Relaxed crystal structures

Cs2K5O2Br3 (I4/mmm), relaxed in r2SCAN+rVV10:
{"group": "I4/mmm", "cell": {"a": 5.203, "c": 27.815}, "sites": [["Cs", "4e", 0, 0, 0.191], ["K", "2a", 0, 0, 0], ["K", "8g", 0, 0.5, 0.0909], ["O", "4e", 0, 0, 0.0933], ["Br", "2b", 0, 0, 0.5], ["Br", "4e", 0, 0, 0.3284]]}

CsBrO4 (I41/amd), relaxed in r2SCAN+rVV10:
{"group": "I4_1/amd", "origin": 2, "cell": {"a": 5.659, "c": 14.519}, "sites": [["Cs", "4a", 0, 0.75, 0.125], ["Br", "4b", 0, 0.25, 0.375], ["O", "16h", 0, 0.014, 0.3116]]}

Ba(BrO3)2 (C2/c), relaxed in r2SCAN+rVV10:
{"group": "C2/c", "cell": {"a": 12.402, "b": 7.627, "c": 8.591, "beta": 130.28}, "sites": [["Ba", "4e", 0, 0.1339, 0.25], ["Br", "8f", 0.1886, 0.4914, 0.6772], ["O", "8f", 0.0906, 0.3289, 0.0765], ["O", "8f", 0.1463, 0.0679, 0.6595], ["O", "8f", 0.1865, 0.4114, 0.4947]]}
